Relaxed structures: Pm-3m SrTiO3(100) on Cmc21 SrBi2Ta2O9(100)

2 cells of SrTiO3(100) on 1 of SrBi2Ta2O9(100), with [01-1] along [001]; the film is strained by +0.3% and +0.0% in the plane and +0.1% along its normal. The learned potential PET-MAD placed the film on the substrate, for up to three pairs of terminations. DFT then relaxed up to 6 Å on each side of the interface, with the rest of the substrate held and the rest of the film rigid, and the same atoms of each slab alone.

The strained slab of Pm-3m SrTiO3(100) alone (30 O, 10 Sr and 10 Ti atoms), relaxed in r2SCAN+rVV10:
50
Lattice="5.518 0 0 0 5.5331 0 0 0 30.72" pbc="T T F"
O 0.37 1.592 6.604
O 3.129 1.595 6.605
O 3.118 4.349 6.602
O 0.358 4.372 6.601
Ti 1.601 0.211 6.685
Ti 4.36 2.979 6.685
Sr 4.404 0.214 8.412
Sr 1.646 2.976 8.411
O 1.709 0.208 8.525
O 4.469 2.981 8.525
Ti 1.624 0.208 10.493
O 0.245 1.508 10.479
O 3.004 1.68 10.478
Ti 4.384 2.984 10.493
O 0.417 4.273 10.482
O 3.176 4.448 10.482
O 1.682 0.211 12.421
Sr 4.441 0.211 12.421
Sr 1.682 2.978 12.421
O 4.441 2.978 12.421
Ti 1.682 0.211 14.375
O 0.302 1.595 14.375
O 3.061 1.595 14.375
Ti 4.441 2.978 14.375
O 0.302 4.361 14.375
O 3.061 4.361 14.375
O 1.682 0.211 16.328
Sr 4.441 0.211 16.328
Sr 1.682 2.978 16.328
O 4.441 2.978 16.328
Ti 1.682 0.211 18.282
O 0.302 1.595 18.282
O 3.061 1.595 18.282
Ti 4.441 2.978 18.282
O 0.302 4.361 18.282
O 3.061 4.361 18.282
O 1.68 0.208 20.215
Sr 4.447 0.215 20.173
Sr 1.688 2.982 20.173
O 4.439 2.975 20.215
Ti 1.694 0.217 22.225
O 0.301 1.593 22.179
O 3.061 1.592 22.18
Ti 4.453 2.983 22.225
O 0.302 4.358 22.18
O 3.061 4.36 22.179
Sr 4.453 0.218 23.911
Sr 1.694 2.984 23.911
O 1.677 0.206 24.124
O 4.436 2.973 24.124

The interface (8 Bi, 66 O, 14 Sr, 8 Ta and 10 Ti atoms), relaxed in r2SCAN+rVV10:
106
Lattice="5.518 0 0 0 5.5331 0 0 0 57.6" pbc="T T F"
O 1.393 0.342 6.826
O 4.155 5.213 6.826
Bi 5.297 0.95 7.936
Bi 2.537 4.596 7.924
O 2.872 0.779 9.237
O 0.115 4.758 9.237
Ta 2.834 1.353 11.038
O 4.294 2.709 10.976
O 1.533 2.82 10.982
Ta 0.074 4.178 11.037
O 1.445 0.042 11.496
O 4.205 5.49 11.497
Sr 0.034 1.392 13.114
O 2.891 1.611 13.114
O 0.132 3.922 13.114
Sr 2.792 4.141 13.114
O 1.41 0.084 14.827
O 4.169 5.449 14.827
Ta 2.833 1.373 15.215
O 4.364 2.648 15.215
O 1.605 2.885 15.215
Ta 0.073 4.16 15.215
O 2.911 1.032 17.064
O 0.152 4.501 17.064
Bi 5.305 1.216 18.058
Bi 2.546 4.317 18.058
O 1.296 0.055 19.335
O 4.055 2.712 19.27
O 1.296 2.821 19.27
O 4.055 5.478 19.335
Bi 2.546 1.55 20.547
Bi 5.305 3.983 20.547
O 0.152 1.734 21.541
O 2.911 3.799 21.541
O 1.605 0.118 23.39
Ta 0.073 1.393 23.39
Ta 2.833 4.14 23.39
O 4.364 5.415 23.39
O 4.169 2.682 23.778
O 1.41 2.851 23.778
O 0.132 1.156 25.491
Sr 2.792 1.375 25.491
Sr 0.034 4.158 25.491
O 2.891 4.378 25.491
O 4.185 2.715 27.149
O 1.444 2.814 27.153
O 1.553 0.061 27.615
Ta 0.084 1.416 27.601
Ta 2.845 4.141 27.559
O 4.296 5.472 27.606
O 0.073 1.864 29.397
O 2.858 3.645 29.422
Bi 2.901 1.7 30.302
Bi 0.136 3.799 30.983
O 1.542 2.466 31.676
O 4.214 2.504 31.689
O 0.144 4.258 33.116
O 2.901 0.769 33.353
Sr 0.119 1.174 33.397
Sr 2.879 3.828 33.435
Ti 2.882 1.072 35.144
O 1.497 2.478 35.106
O 4.278 2.496 35.106
Ti 0.125 3.916 35.275
O 1.508 5.216 35.367
O 4.299 5.233 35.365
Sr 0.131 1.109 37.205
O 2.896 1.154 37.197
O 0.134 3.758 37.165
Sr 2.892 3.843 37.211
Ti 2.893 1.083 39.124
O 1.514 2.467 39.124
O 4.273 2.467 39.124
Ti 0.134 3.85 39.124
O 1.514 5.233 39.124
O 4.273 5.233 39.124
Sr 0.134 1.083 41.078
O 2.893 1.083 41.078
O 0.134 3.85 41.078
Sr 2.893 3.85 41.078
Ti 2.893 1.083 43.031
O 1.514 2.467 43.031
O 4.273 2.467 43.031
Ti 0.134 3.85 43.031
O 1.514 5.233 43.031
O 4.273 5.233 43.031
Sr 0.134 1.083 44.985
O 2.893 1.083 44.985
O 0.134 3.85 44.985
Sr 2.893 3.85 44.985
Ti 2.848 1.102 46.905
O 1.537 2.454 46.922
O 4.3 2.452 46.923
Ti 0.089 3.868 46.905
O 1.541 5.218 46.923
O 4.296 5.221 46.922
O 2.917 1.077 48.872
O 0.158 3.843 48.872
Sr 0.104 1.097 48.972
Sr 2.863 3.863 48.972
Ti 2.818 1.09 50.71
Ti 0.059 3.857 50.71
O 1.574 2.459 50.797
O 4.333 2.471 50.804
O 1.574 5.237 50.804
O 4.333 5.226 50.797

The strained slab of Pm-3m SrTiO3(100) alone (30 O, 10 Sr and 10 Ti atoms), relaxed in r2SCAN+rVV10:
50
Lattice="5.518 0 0 0 5.5331 0 0 0 30.72" pbc="T T F"
O 2.895 1.063 6.595
O 0.136 3.83 6.595
Sr 0.135 1.068 6.809
Sr 2.894 3.834 6.809
Ti 2.893 1.067 8.498
O 1.515 2.448 8.542
O 4.274 2.448 8.542
Ti 0.134 3.833 8.498
O 1.515 5.214 8.542
O 4.274 5.214 8.542
Sr 0.136 1.067 10.549
O 2.894 1.064 10.501
O 0.135 3.831 10.501
Sr 2.894 3.834 10.549
Ti 2.894 1.065 12.441
O 1.514 2.449 12.441
O 4.274 2.449 12.441
Ti 0.135 3.832 12.441
O 1.514 5.215 12.441
O 4.274 5.215 12.441
Sr 0.135 1.065 14.395
O 2.894 1.065 14.395
O 0.135 3.832 14.395
Sr 2.894 3.832 14.395
Ti 2.894 1.065 16.348
O 1.514 2.449 16.348
O 4.274 2.449 16.348
Ti 0.135 3.832 16.348
O 1.514 5.215 16.348
O 4.274 5.215 16.348
Sr 0.135 1.065 18.302
O 2.894 1.065 18.302
O 0.135 3.832 18.302
Sr 2.894 3.832 18.302
Ti 2.849 1.084 20.222
O 1.537 2.436 20.239
O 4.3 2.434 20.24
Ti 0.09 3.85 20.222
O 1.541 5.201 20.24
O 4.296 5.203 20.239
O 2.917 1.059 22.189
O 0.159 3.825 22.189
Sr 0.104 1.079 22.29
Sr 2.863 3.845 22.29
Ti 2.819 1.072 24.027
Ti 0.06 3.839 24.027
O 1.574 2.441 24.114
O 4.333 2.453 24.121
O 1.574 5.219 24.121
O 4.333 5.208 24.114
